Relaxed crystal structures

(S6)2(SCl3)(AsCl6) (R3), relaxed in r2SCAN+D4:
{"group": "R3", "cell": {"a": 10.893, "c": 18.14}, "sites": [["As", "3a", 0, 0, 0], ["S", "3a", 0, 0, 0.2037], ["Cl", "9b", 0.1885, 0.1445, 0.9301], ["Cl", "9b", 0.1461, -0.0436, 0.0769], ["Cl", "9b", 0.188, 0.1312, 0.2527], ["S", "9b", 0.1732, 0.0041, 0.4617], ["S", "9b", 0.1693, 0.1745, 0.51], ["S", "9b", 0.1877, 1.0395, 0.6907], ["S", "9b", 0.1506, 0.1887, 0.7381]]}

AsN3S12Cl4 (Cm), relaxed in r2SCAN+D4:
{"group": "Cm", "cell": {"a": 18.122, "b": 10.803, "c": 5.576, "beta": 95.13}, "sites": [["As", "2a", 0.8665, 0, 0.962], ["Cl", "2a", 0.0226, 0, -0.1377], ["Cl", "2a", 0.7523, 0, 1.0858], ["Cl", "4b", 0.8473, 0.1511, 0.6982], ["S", "4b", 0.0965, 0.0973, 0.2838], ["S", "4b", 0.1902, 0.1356, 0.7541], ["N", "4b", 0.1427, 0.1514, 0.5127], ["N", "2a", 0.2087, 0, 0.8457], ["S", "2a", 0.3347, 0, 0.4268], ["S", "2a", 0.5573, 0, 0.0523], ["S", "4b", 0.4464, 0.218, 0.2439], ["S", "4b", 0.3394, 0.154, 0.2137], ["S", "4b", 0.4969, 0.1549, -0.0496]]}

AsN3S20Cl4 (Pm), relaxed in r2SCAN+D4:
{"group": "Pm", "cell": {"a": 12.229, "b": 11.454, "c": 5.558, "beta": 93.61}, "sites": [["As", "1a", 0.7914, 0, 0.0755], ["Cl", "1a", 0.0378, 0, 0.0673], ["Cl", "1a", 0.612, 0, 0.1316], ["Cl", "2c", 0.789, 0.1443, 0.815], ["S", "2c", 0.1405, 0.0915, 0.481], ["S", "2c", 0.2866, 0.1266, 0.9372], ["N", "2c", 0.2112, 0.1378, 0.7068], ["N", "1a", 0.3205, 0, 1.0282], ["S", "2c", 0.9604, 0.2978, 0.3212], ["S", "1b", 0.8062, 0.5, 0.5632], ["S", "1b", 0.1052, 0.5, 0.0487], ["S", "2c", 0.8026, 0.3541, 0.3493], ["S", "2c", 0.0118, 0.3518, 0.9945], ["S", "2c", 0.48, 0.2971, 0.3237], ["S", "1b", 0.3318, 0.5, 0.5876], ["S", "1b", 0.6078, 0.5, 0.0134], ["S", "2c", 0.3235, 0.3535, 0.3762], ["S", "2c", 0.515, 0.3507, 0.9845]]}

AsN3S20Cl4 (P1), relaxed in r2SCAN+D4:
{"group": "P1", "cell": {"a": 11.923, "b": 11.471, "c": 5.666, "alpha": 90.92, "beta": 90.2, "gamma": 95.06}, "sites": [["As", "1a", 0.7914, 0.02, 0.0755], ["Cl", "1a", 0.0363, -0.0252, 0.0048], ["Cl", "1a", 0.6164, 0.0606, 0.1695], ["Cl", "1a", 0.801, 0.1149, 0.7415], ["Cl", "1a", 0.7469, 0.8456, 0.9218], ["S", "1a", 0.0792, 0.1096, 0.4092], ["S", "1a", 0.1772, 0.9664, 0.3956], ["S", "1a", 0.1874, 0.2302, 0.8437], ["S", "1a", 0.3254, 1.0333, 0.8227], ["N", "1a", 0.1155, 0.1914, 0.6263], ["N", "1a", 0.2651, 0.9748, 0.6048], ["N", "1a", 0.2856, 0.1535, -0.0837], ["S", "1a", 0.8877, 0.3001, 0.2953], ["S", "1a", 0.9411, 0.7099, 0.3479], ["S", "1a", 0.7688, 0.506, 0.5977], ["S", "1a", 0.0546, 0.5056, 0.0276], ["S", "1a", 0.7363, 0.3636, 0.3775], ["S", "1a", 0.775, 0.6562, 0.4057], ["S", "1a", -0.0606, 0.3637, 0.9727], ["S", "1a", -0.0212, 0.6594, 1.0097], ["S", "1a", 0.4646, 0.3809, 0.2565], ["S", "1a", 0.3961, 0.7718, 0.2718], ["S", "1a", 0.2839, 0.5353, 0.5513], ["S", "1a", 0.5565, 0.6123, -0.0632], ["S", "1a", 0.2977, 0.3912, 0.3369], ["S", "1a", 0.2476, 0.6757, 0.3549], ["S", "1a", 0.488, 0.4413, 0.9202], ["S", "1a", 0.4337, 0.7265, 0.9312]]}

AsN3S20Cl4 (P1), relaxed in r2SCAN:
{"group": "P1", "cell": {"a": 12.426, "b": 11.662, "c": 5.849, "alpha": 91.57, "beta": 89.71, "gamma": 95.36}, "sites": [["As", "1a", 0.7914, 0.02, 0.0755], ["Cl", "1a", 0.031, -0.0218, 0.0258], ["Cl", "1a", 0.6237, 0.0626, 0.1573], ["Cl", "1a", 0.8057, 0.1052, 0.7443], ["Cl", "1a", 0.7491, 0.8438, 0.9439], ["S", "1a", 0.0739, 0.1121, 0.4174], ["S", "1a", 0.1631, 0.9675, 0.4049], ["S", "1a", 0.177, 0.2286, 0.8437], ["S", "1a", 0.3021, 1.0298, 0.8247], ["N", "1a", 0.1094, 0.1921, 0.6302], ["N", "1a", 0.2454, 0.9738, 0.6103], ["N", "1a", 0.2678, 0.1501, -0.0841], ["S", "1a", 0.8767, 0.2979, 0.3009], ["S", "1a", 0.9333, 0.7021, 0.3628], ["S", "1a", 0.7628, 0.5019, 0.5992], ["S", "1a", 0.0435, 0.4994, 0.0524], ["S", "1a", 0.732, 0.3621, 0.3811], ["S", "1a", 0.7729, 0.6502, 0.4162], ["S", "1a", -0.0691, 0.3614, 0.9919], ["S", "1a", -0.0274, 0.6516, 1.0362], ["S", "1a", 0.4585, 0.3824, 0.2532], ["S", "1a", 0.3862, 0.769, 0.2742], ["S", "1a", 0.2847, 0.5342, 0.5453], ["S", "1a", 0.5488, 0.6144, -0.0406], ["S", "1a", 0.2984, 0.3912, 0.3371], ["S", "1a", 0.246, 0.6692, 0.3534], ["S", "1a", 0.4829, 0.4461, 0.9316], ["S", "1a", 0.4297, 0.7246, 0.9467]]}

AsN3S20Cl4 (P1), relaxed in r2SCAN+D4:
{"group": "P1", "cell": {"a": 12.594, "b": 10.456, "c": 5.866, "alpha": 83.03, "beta": 91.04, "gamma": 82.96}, "sites": [["As", "1a", 0.744, 0, 0.069], ["Cl", "1a", 0.6154, 0.0102, 0.313], ["Cl", "1a", 0.6816, 0.1685, 0.8233], ["Cl", "1a", 0.6942, 0.8464, 0.8868], ["Cl", "1a", 0.9073, 0.0364, 0.6186], ["S", "1a", 0.2464, 0.1111, 0.3027], ["S", "1a", 0.0597, 0.9318, 0.637], ["N", "1a", 0.1628, 0.1263, 0.8247], ["S", "1a", 0.2171, 0.2018, 1.0006], ["S", "1a", 0.1294, 0.979, -0.0837], ["N", "1a", 0.4378, 0.0734, 0.829], ["N", "1a", 0.4249, 0.999, 0.719], ["S", "1a", 0.9467, 0.3031, 0.1877], ["S", "1a", 0.8912, 0.7043, 0.4883], ["S", "1a", 0.7713, 0.4344, 0.5412], ["S", "1a", 0.0679, 0.5715, 0.134], ["S", "1a", 0.7866, 0.3481, 0.2445], ["S", "1a", 0.7479, 0.632, 0.4545], ["S", "1a", 0.9928, 0.4485, 0.9561], ["S", "1a", 0.9593, 0.7302, 1.1722], ["S", "1a", 0.453, 0.3368, 0.4343], ["S", "1a", 0.4073, 0.7793, 0.3237], ["S", "1a", 0.2881, 0.5588, 0.657], ["S", "1a", 0.5494, 0.5549, 0.0558], ["S", "1a", 0.2943, 0.3975, 0.4875], ["S", "1a", 0.2621, 0.7252, 0.4267], ["S", "1a", 0.4787, 0.3867, 1.0936], ["S", "1a", 0.4352, 0.7143, 1.0118]]}

AsN3S20Cl4 (P1), relaxed in r2SCAN+D4:
{"group": "P1", "cell": {"a": 13.414, "b": 11.148, "c": 5.333, "alpha": 81.44, "beta": 95.9, "gamma": 80.58}, "sites": [["As", "1a", 0.734, 0, 0.067], ["Cl", "1a", 0.6759, 0.1463, 0.7289], ["Cl", "1a", 0.7466, 0.839, 0.8717], ["N", "1a", 0.618, -0.0218, 0.2086], ["S", "1a", 0.5183, 0.0757, 0.1407], ["S", "1a", 0.4219, 0.0543, 0.3731], ["S", "1a", -0.0138, 0.9012, 0.5846], ["S", "1a", 0.1307, 0.8643, 0.5738], ["Cl", "1a", 0.9564, 0.0281, 0.8352], ["Cl", "1a", 0.1749, -0.0035, 0.3075], ["N", "1a", 0.2404, 0.2513, 0.7545], ["N", "1a", 0.2589, 1.1505, 0.7816], ["S", "1a", 0.942, 0.2289, 0.2298], ["S", "1a", 0.9366, 0.614, 0.4685], ["S", "1a", 0.7805, 0.4061, 0.5139], ["S", "1a", 0.0922, 0.4385, 0.1653], ["S", "1a", 0.793, 0.3176, 0.2038], ["S", "1a", 0.7884, 0.5881, 0.4013], ["S", "1a", 1.0124, 0.3308, 0.9732], ["S", "1a", 1.0022, 0.6095, 1.1376], ["S", "1a", 0.5162, 0.3752, 0.2634], ["S", "1a", 0.3798, 0.7889, 0.0757], ["S", "1a", 0.3125, 0.5458, 0.4196], ["S", "1a", 0.5745, 0.6119, -0.1148], ["S", "1a", 0.3619, 0.39, 0.2721], ["S", "1a", 0.263, 0.6916, 0.1267], ["S", "1a", 0.54, 0.4386, 0.8964], ["S", "1a", 0.4457, 0.7439, 0.7649]]}
